Relaxed structures: Fm-3m NdN(100) on I-42d CuGaS2(101)

7 cells of NdN(100) on 3 of CuGaS2(101), with [001] along [010]; the film is strained by +3.1% and −2.3% in the plane and +0.1% along its normal. The learned potential PET-MAD placed the film on the substrate, for up to three pairs of terminations. DFT then relaxed up to 6 Å on each side of the interface, with the rest of the substrate held and the rest of the film rigid, and the same atoms of each slab alone.

The interface (30 Cu, 30 Ga, 63 N, 63 Nd and 60 S atoms), relaxed in r2SCAN+rVV10:
246
Lattice="5.3055 0 0 -2.6528 17.5959 0 0 0 60.48" pbc="T T F"
S 3.98 5.031 7.362
S 1.327 10.896 7.362
S -1.326 16.762 7.362
S 1.266 2.735 8.349
S 3.919 8.601 8.349
S 1.266 14.466 8.349
Ga 2.272 0.771 8.487
Ga -0.381 6.636 8.487
Ga 2.272 12.501 8.487
Ga 2.645 4.394 9.041
Ga -0.008 10.259 9.041
Ga 2.645 16.124 9.041
S 4.054 0.371 9.77
S 1.401 6.236 9.77
S -1.252 12.102 9.77
Cu 0.099 2.175 10.23
Cu 2.752 8.04 10.23
Cu 0.099 13.906 10.23
S 3.967 3.873 10.871
S 1.314 9.738 10.871
S -1.339 15.604 10.871
Cu -0.033 5.646 11.452
Cu 2.62 11.511 11.452
Cu -0.033 17.377 11.452
S 1.327 1.569 12.064
S 3.98 7.435 12.064
S 1.327 13.3 12.064
Ga 2.653 3.332 12.654
Ga 0 9.197 12.654
Ga 2.653 15.063 12.654
S 1.324 5.098 13.245
S -1.329 10.964 13.245
S 1.324 16.829 13.245
Ga 0 0.999 13.836
Ga 2.653 6.865 13.836
Ga 0 12.73 13.836
S 3.979 2.767 14.43
S 1.326 8.632 14.43
S -1.326 14.497 14.43
Cu 0 4.532 15.019
Cu 2.653 10.397 15.019
Cu 0 16.262 15.019
S 1.329 0.433 15.611
S 3.982 6.298 15.611
S 1.329 12.164 15.611
Cu 2.653 2.199 16.202
Cu 0 8.065 16.202
Cu 2.653 13.93 16.202
S 1.326 3.964 16.792
S -1.326 9.83 16.792
S 1.326 15.695 16.792
Ga 2.653 5.732 17.385
Ga 0 11.597 17.385
Ga 2.653 17.462 17.385
S 3.977 1.633 17.977
S 1.324 7.498 17.977
S -1.329 13.363 17.977
Ga 0 3.399 18.568
Ga 2.653 9.264 18.568
Ga 0 15.13 18.568
S 3.979 5.166 19.162
S 1.326 11.032 19.162
S -1.326 16.897 19.162
Cu 2.653 1.066 19.751
Cu 0 6.931 19.751
Cu 2.653 12.797 19.751
S 1.329 2.832 20.343
S 3.982 8.698 20.343
S 1.329 14.563 20.343
Cu 2.653 4.599 20.934
Cu 0 10.464 20.934
Cu 2.653 16.329 20.934
S 3.979 0.499 21.524
S 1.326 6.364 21.524
S -1.326 12.229 21.524
Ga 0 2.266 22.117
Ga 2.653 8.131 22.117
Ga 0 13.997 22.117
S 3.977 4.032 22.709
S 1.324 9.898 22.709
S -1.329 15.763 22.709
Ga 0 5.798 23.3
Ga 2.653 11.664 23.3
Ga 0 17.529 23.3
S 1.326 1.701 23.894
S 3.979 7.566 23.894
S 1.326 13.431 23.894
Cu 2.653 3.466 24.483
Cu 0 9.331 24.483
Cu 2.653 15.196 24.483
S 1.362 5.243 25.061
S -1.322 11.078 25.063
S 1.332 16.964 25.113
Cu -0.029 12.846 25.635
Cu 0.05 1.118 25.72
Cu 2.677 7.012 25.71
S 4.007 2.902 26.215
S -1.303 14.655 26.19
S 1.305 8.764 26.262
Ga 0.044 4.646 26.838
Ga 2.69 10.453 26.845
Ga -0.001 16.392 26.901
S 1.377 12.276 27.321
S 4.11 6.466 27.412
S 1.369 0.562 27.518
Ga 2.621 14.107 27.892
Ga 2.792 2.326 28.074
Ga 0.13 8.2 28.182
S 1.424 4.109 28.611
S -1.4 9.913 28.724
Cu -0.224 11.809 28.711
Cu 2.486 6.046 28.808
S 1.236 15.714 28.772
Cu 4.991 0.074 28.929
S -1.497 13.402 29.628
S 4.113 1.932 29.809
S 1.418 7.645 29.863
Cu 0.328 3.687 30.484
Cu 3.195 11.351 30.514
Cu 0.394 14.254 30.477
Nd 2.977 3.82 32.306
Nd 0.283 6.391 32.282
Nd 3.021 8.778 32.275
Nd 2.949 14.002 32.338
Nd 0.376 1.271 32.39
N 0.258 3.867 32.367
Nd 0.359 11.296 32.361
N 2.867 11.323 32.37
N 0.404 13.947 32.367
Nd 0.377 16.537 32.399
N 3.054 6.286 32.469
N 0.063 8.91 32.53
N -2.446 16.429 32.504
N 2.681 1.304 32.594
N 2.998 3.842 34.811
N 0.367 6.347 34.835
N 0.363 11.397 34.765
Nd 2.951 11.359 34.838
Nd 0.289 13.903 34.844
N 3.035 13.891 34.823
N 0.347 16.397 34.848
N 0.266 1.339 34.874
Nd 2.976 1.359 34.913
Nd 0.292 3.857 34.852
Nd 2.934 6.349 34.852
Nd 0.312 8.835 34.877
N 2.926 8.87 34.856
Nd -2.345 16.419 34.911
Nd 0.306 1.328 37.44
N 2.958 1.328 37.44
N 0.305 3.842 37.44
Nd 2.958 3.842 37.44
Nd 0.305 6.356 37.44
N 2.958 6.356 37.44
N 0.306 8.869 37.44
Nd 2.958 8.869 37.44
Nd 0.306 11.383 37.44
N 2.958 11.383 37.44
N 0.305 13.897 37.44
Nd 2.958 13.897 37.44
N -2.347 16.41 37.44
Nd 0.305 16.41 37.44
N 0.306 1.328 40.014
Nd 2.958 1.328 40.014
Nd 0.305 3.842 40.014
N 2.958 3.842 40.014
N 0.305 6.356 40.014
Nd 2.958 6.356 40.014
Nd 0.306 8.869 40.014
N 2.958 8.869 40.014
N 0.306 11.383 40.014
Nd 2.958 11.383 40.014
Nd 0.305 13.897 40.014
N 2.958 13.897 40.014
Nd -2.347 16.41 40.014
N 0.305 16.41 40.014
Nd 0.306 1.328 42.589
N 2.958 1.328 42.589
N 0.305 3.842 42.589
Nd 2.958 3.842 42.589
Nd 0.305 6.356 42.589
N 2.958 6.356 42.589
N 0.306 8.869 42.589
Nd 2.958 8.869 42.589
Nd 0.306 11.383 42.589
N 2.958 11.383 42.589
N 0.305 13.897 42.589
Nd 2.958 13.897 42.589
N -2.347 16.41 42.589
Nd 0.305 16.41 42.589
N 0.306 1.328 45.164
Nd 2.958 1.328 45.164
Nd 0.305 3.842 45.164
N 2.958 3.842 45.164
N 0.305 6.356 45.164
Nd 2.958 6.356 45.164
Nd 0.306 8.869 45.164
N 2.958 8.869 45.164
N 0.306 11.383 45.164
Nd 2.958 11.383 45.164
Nd 0.305 13.897 45.164
N 2.958 13.897 45.164
Nd -2.347 16.41 45.164
N 0.305 16.41 45.164
Nd 0.306 1.328 47.738
N 2.958 1.328 47.738
N 0.305 3.842 47.738
Nd 2.958 3.842 47.738
Nd 0.305 6.356 47.738
N 2.958 6.356 47.738
N 0.306 8.869 47.738
Nd 2.958 8.869 47.738
Nd 0.306 11.383 47.738
N 2.958 11.383 47.738
N 0.305 13.897 47.738
Nd 2.958 13.897 47.738
N -2.347 16.41 47.738
Nd 0.305 16.41 47.738
Nd 2.963 1.328 50.396
Nd 0.31 3.841 50.396
Nd 2.963 6.355 50.396
Nd 0.31 8.869 50.396
Nd 2.963 11.382 50.396
Nd 0.31 13.896 50.396
Nd -2.342 16.41 50.396
N 0.3 1.332 50.502
N 2.953 3.846 50.502
N 0.3 6.36 50.502
N 2.953 8.873 50.502
N 0.3 11.387 50.502
N 2.953 13.901 50.502
N 0.3 16.415 50.502
N 2.964 1.327 52.867
N 0.311 3.841 52.867
N 2.964 6.354 52.867
N 0.311 8.868 52.867
N 2.964 11.382 52.867
N 0.311 13.896 52.867
N -2.342 16.409 52.867
Nd 0.306 1.329 52.987
Nd 2.959 3.843 52.987
Nd 0.306 6.357 52.987
Nd 2.959 8.871 52.987
Nd 0.306 11.384 52.987
Nd 2.959 13.898 52.987
Nd 0.306 16.412 52.987

The strained slab of Fm-3m NdN(100) alone (63 N and 63 Nd atoms), relaxed in r2SCAN+rVV10:
126
Lattice="5.3055 0 0 -2.6528 17.5959 0 0 0 34.56" pbc="T T F"
Nd 0.278 1.317 7.063
Nd 2.931 3.831 7.064
Nd 0.278 6.345 7.063
Nd 2.931 8.858 7.064
Nd 0.278 11.372 7.063
Nd 2.931 13.886 7.063
Nd 0.278 16.399 7.064
N 3.16 1.317 7.152
N 0.507 3.831 7.152
N 3.16 6.345 7.152
N 0.507 8.858 7.152
N 3.16 11.372 7.152
N 0.507 13.886 7.152
N -2.146 16.4 7.152
N 0.326 1.317 9.514
N 2.978 3.831 9.514
N 0.326 6.344 9.514
N 2.978 8.858 9.514
N 0.325 11.372 9.514
N 2.979 13.886 9.514
N 0.326 16.399 9.514
Nd 2.981 1.317 9.556
Nd 0.327 3.831 9.556
Nd 2.981 6.344 9.556
Nd 0.328 8.858 9.556
Nd 2.98 11.372 9.556
Nd 0.328 13.886 9.556
Nd -2.325 16.399 9.556
Nd 0.343 1.317 12.133
N 2.996 1.317 12.133
N 0.343 3.831 12.133
Nd 2.996 3.831 12.133
Nd 0.343 6.344 12.133
N 2.996 6.344 12.133
N 0.343 8.858 12.133
Nd 2.996 8.858 12.133
Nd 0.343 11.372 12.133
N 2.996 11.372 12.133
N 0.343 13.886 12.133
Nd 2.996 13.886 12.133
N -2.31 16.399 12.133
Nd 0.343 16.399 12.133
N 0.343 1.317 14.708
Nd 2.996 1.317 14.708
Nd 0.343 3.831 14.708
N 2.996 3.831 14.708
N 0.343 6.344 14.708
Nd 2.996 6.344 14.708
Nd 0.343 8.858 14.708
N 2.996 8.858 14.708
N 0.343 11.372 14.708
Nd 2.996 11.372 14.708
Nd 0.343 13.886 14.708
N 2.996 13.886 14.708
Nd -2.31 16.399 14.708
N 0.343 16.399 14.708
Nd 0.343 1.317 17.282
N 2.996 1.317 17.282
N 0.343 3.831 17.282
Nd 2.996 3.831 17.282
Nd 0.343 6.344 17.282
N 2.996 6.344 17.282
N 0.343 8.858 17.282
Nd 2.996 8.858 17.282
Nd 0.343 11.372 17.282
N 2.996 11.372 17.282
N 0.343 13.886 17.282
Nd 2.996 13.886 17.282
N -2.31 16.399 17.282
Nd 0.343 16.399 17.282
N 0.343 1.317 19.857
Nd 2.996 1.317 19.857
Nd 0.343 3.831 19.857
N 2.996 3.831 19.857
N 0.343 6.344 19.857
Nd 2.996 6.344 19.857
Nd 0.343 8.858 19.857
N 2.996 8.858 19.857
N 0.343 11.372 19.857
Nd 2.996 11.372 19.857
Nd 0.343 13.886 19.857
N 2.996 13.886 19.857
Nd -2.31 16.399 19.857
N 0.343 16.399 19.857
Nd 0.343 1.317 22.432
N 2.996 1.317 22.432
N 0.343 3.831 22.432
Nd 2.996 3.831 22.432
Nd 0.343 6.344 22.432
N 2.996 6.344 22.432
N 0.343 8.858 22.432
Nd 2.996 8.858 22.432
Nd 0.343 11.372 22.432
N 2.996 11.372 22.432
N 0.343 13.886 22.432
Nd 2.996 13.886 22.432
N -2.31 16.399 22.432
Nd 0.343 16.399 22.432
Nd 3.001 1.317 25.089
Nd 0.348 3.83 25.089
Nd 3.001 6.344 25.089
Nd 0.348 8.858 25.089
Nd 3.001 11.371 25.089
Nd 0.348 13.885 25.089
Nd -2.305 16.399 25.089
N 0.338 1.321 25.195
N 2.99 3.835 25.195
N 0.338 6.349 25.195
N 2.99 8.862 25.195
N 0.338 11.376 25.195
N 2.99 13.89 25.195
N 0.338 16.404 25.195
N 3.001 1.316 27.561
N 0.349 3.83 27.561
N 3.001 6.343 27.561
N 0.349 8.857 27.561
N 3.001 11.371 27.561
N 0.348 13.884 27.561
N -2.304 16.398 27.561
Nd 0.343 1.318 27.68
Nd 2.996 3.832 27.68
Nd 0.343 6.346 27.68
Nd 2.996 8.859 27.68
Nd 0.343 11.373 27.68
Nd 2.996 13.887 27.68
Nd 0.343 16.401 27.68

The interface (30 Cu, 30 Ga, 63 N, 63 Nd and 60 S atoms), relaxed in r2SCAN+rVV10:
246
Lattice="5.3055 0 0 -2.6528 17.5959 0 0 0 60.48" pbc="T T F"
S 3.659 1.563 7.306
S 1.006 7.428 7.306
S -1.647 13.293 7.306
Cu 5.232 0.267 7.86
Cu 2.58 6.132 7.86
Cu -0.073 11.998 7.86
Cu -0.305 2.854 8.512
Cu 2.348 8.719 8.512
Cu -0.305 14.585 8.512
S 4.074 4.95 8.812
S 1.422 10.816 8.812
S -1.231 16.681 8.812
Ga 2.738 0.956 9.263
Ga 0.085 6.821 9.263
Ga 2.738 12.686 9.263
S 1.361 2.685 9.969
S 4.013 8.55 9.969
S 1.361 14.416 9.969
Ga 2.645 4.486 10.558
Ga -0.008 10.351 10.558
Ga 2.645 16.216 10.558
S 3.971 0.38 11.143
S 1.318 6.245 11.143
S -1.335 12.111 11.143
Cu 0.001 2.138 11.72
Cu 2.654 8.004 11.72
Cu 0.001 13.869 11.72
S 3.982 3.899 12.319
S 1.329 9.764 12.319
S -1.324 15.629 12.319
Cu 0 5.665 12.911
Cu 2.653 11.53 12.911
Cu 0 17.395 12.911
S 1.326 1.565 13.5
S 3.979 7.43 13.5
S 1.326 13.295 13.5
Ga 2.653 3.332 14.094
Ga 0 9.197 14.094
Ga 2.653 15.063 14.094
S 1.324 5.098 14.685
S -1.329 10.964 14.685
S 1.324 16.829 14.685
Ga 0 0.999 15.277
Ga 2.653 6.865 15.277
Ga 0 12.73 15.277
S 3.979 2.767 15.87
S 1.326 8.632 15.87
S -1.326 14.497 15.87
Cu 0 4.532 16.46
Cu 2.653 10.397 16.46
Cu 0 16.262 16.46
S 1.329 0.433 17.051
S 3.982 6.298 17.051
S 1.329 12.164 17.051
Cu 2.653 2.199 17.643
Cu 0 8.065 17.643
Cu 2.653 13.93 17.643
S 1.326 3.964 18.232
S -1.326 9.83 18.232
S 1.326 15.695 18.232
Ga 2.653 5.732 18.826
Ga 0 11.597 18.826
Ga 2.653 17.462 18.826
S 3.977 1.633 19.417
S 1.324 7.498 19.417
S -1.329 13.363 19.417
Ga 0 3.399 20.009
Ga 2.653 9.264 20.009
Ga 0 15.13 20.009
S 3.979 5.166 20.602
S 1.326 11.032 20.602
S -1.326 16.897 20.602
Cu 2.653 1.066 21.192
Cu 0 6.931 21.192
Cu 2.653 12.797 21.192
S 1.329 2.832 21.783
S 3.982 8.698 21.783
S 1.329 14.563 21.783
Cu 2.653 4.599 22.375
Cu 0 10.464 22.375
Cu 2.653 16.329 22.375
S 3.979 0.499 22.964
S 1.326 6.364 22.964
S -1.326 12.229 22.964
Ga 0 2.266 23.557
Ga 2.653 8.131 23.557
Ga 0 13.997 23.557
S 3.977 4.032 24.149
S 1.324 9.898 24.149
S -1.329 15.763 24.149
Ga 2.656 11.657 24.704
Ga -0.011 17.558 24.734
Ga 0.033 5.766 24.752
S 3.977 7.527 25.337
S 1.346 13.417 25.312
S 1.313 1.706 25.352
Cu -0.021 9.308 25.931
Cu 2.703 3.421 26.009
Cu 2.638 15.208 25.962
S 1.339 5.209 26.534
S -1.348 11.101 26.479
S 1.333 17.001 26.48
Cu 0.083 12.777 27.103
Cu 0.043 1.159 27.187
Cu 2.768 6.901 27.217
S 1.421 8.727 27.599
S -1.178 14.608 27.575
S 3.911 2.796 27.853
Ga -0.02 4.539 28.264
Ga 2.586 10.624 28.256
Ga -0.038 16.537 28.266
Ga 2.235 14.24 28.651
Ga -0.397 8.302 28.805
S 1.304 0.554 29.006
S 1.235 12.284 29.011
S 3.985 6.316 29.069
S 1.532 15.958 29.798
Ga 2.667 2.216 29.906
S -1.277 10.036 29.866
S 1.24 3.983 29.993
N 2.952 1.963 31.761
Nd -0.015 2.065 32.241
Nd -0.13 12.083 32.346
Nd -0.103 16.993 32.317
Nd 2.704 4.697 32.406
Nd -0.087 7.068 32.445
Nd 2.53 9.563 32.425
Nd 2.584 14.572 32.432
N 2.777 12.121 32.527
N -0.068 14.559 32.548
N -2.462 17.154 32.537
N -0.257 4.595 32.617
N 2.701 7.069 32.565
N 0.182 9.533 32.563
N -0.022 2.036 34.831
N 0.005 17.169 34.831
Nd -0.008 4.535 34.922
N 2.573 4.494 34.895
N -0.033 7.071 34.916
Nd -0.077 9.592 34.932
N 2.655 9.57 34.932
N -0.025 12.096 34.893
Nd 2.58 12.082 34.923
Nd -0.047 14.583 34.927
N 2.581 14.601 34.887
Nd 2.608 17.135 34.875
Nd 2.625 2.031 34.991
Nd 2.599 7.086 34.965
Nd -0.038 2.036 37.499
N 2.615 2.036 37.499
N -0.038 4.55 37.499
Nd 2.615 4.55 37.499
Nd -0.038 7.064 37.499
N 2.615 7.064 37.499
N -0.038 9.578 37.499
Nd 2.615 9.578 37.499
Nd -0.038 12.091 37.499
N 2.615 12.091 37.499
N -0.038 14.605 37.499
Nd 2.615 14.605 37.499
Nd -0.038 17.119 37.499
N 2.615 17.119 37.499
N -0.038 2.036 40.074
Nd 2.615 2.036 40.074
Nd -0.038 4.55 40.074
N 2.615 4.55 40.074
N -0.038 7.064 40.074
Nd 2.615 7.064 40.074
Nd -0.038 9.578 40.074
N 2.615 9.578 40.074
N -0.038 12.091 40.074
Nd 2.615 12.091 40.074
Nd -0.038 14.605 40.074
N 2.615 14.605 40.074
N -0.038 17.119 40.074
Nd 2.615 17.119 40.074
Nd -0.038 2.036 42.648
N 2.615 2.036 42.648
N -0.038 4.55 42.648
Nd 2.615 4.55 42.648
Nd -0.038 7.064 42.648
N 2.615 7.064 42.648
N -0.038 9.578 42.648
Nd 2.615 9.578 42.648
Nd -0.038 12.091 42.648
N 2.615 12.091 42.648
N -0.038 14.605 42.648
Nd 2.615 14.605 42.648
Nd -0.038 17.119 42.648
N 2.615 17.119 42.648
N -0.038 2.036 45.223
Nd 2.615 2.036 45.223
Nd -0.038 4.55 45.223
N 2.615 4.55 45.223
N -0.038 7.064 45.223
Nd 2.615 7.064 45.223
Nd -0.038 9.578 45.223
N 2.615 9.578 45.223
N -0.038 12.091 45.223
Nd 2.615 12.091 45.223
Nd -0.038 14.605 45.223
N 2.615 14.605 45.223
N -0.038 17.119 45.223
Nd 2.615 17.119 45.223
Nd -0.038 2.036 47.798
N 2.615 2.036 47.798
N -0.038 4.55 47.798
Nd 2.615 4.55 47.798
Nd -0.038 7.064 47.798
N 2.615 7.064 47.798
N -0.038 9.578 47.798
Nd 2.615 9.578 47.798
Nd -0.038 12.091 47.798
N 2.615 12.091 47.798
N -0.038 14.605 47.798
Nd 2.615 14.605 47.798
Nd -0.038 17.119 47.798
N 2.615 17.119 47.798
Nd 2.62 2.036 50.455
Nd -0.033 4.55 50.455
Nd 2.62 7.063 50.455
Nd -0.033 9.577 50.455
Nd 2.62 12.091 50.455
Nd -0.033 14.604 50.455
Nd 2.62 17.118 50.455
N -0.043 2.041 50.561
N 2.609 4.554 50.561
N -0.043 7.068 50.561
N 2.609 9.582 50.561
N -0.043 12.095 50.561
N 2.609 14.609 50.561
N -0.043 17.123 50.561
N 2.62 2.035 52.926
N -0.033 4.549 52.926
N 2.62 7.063 52.926
N -0.033 9.576 52.926
N 2.62 12.09 52.926
N -0.033 14.604 52.926
N 2.62 17.117 52.926
Nd -0.038 2.038 53.046
Nd 2.615 4.551 53.046
Nd -0.038 7.065 53.046
Nd 2.615 9.579 53.046
Nd -0.038 12.092 53.046
Nd 2.615 14.606 53.046
Nd -0.038 17.12 53.046
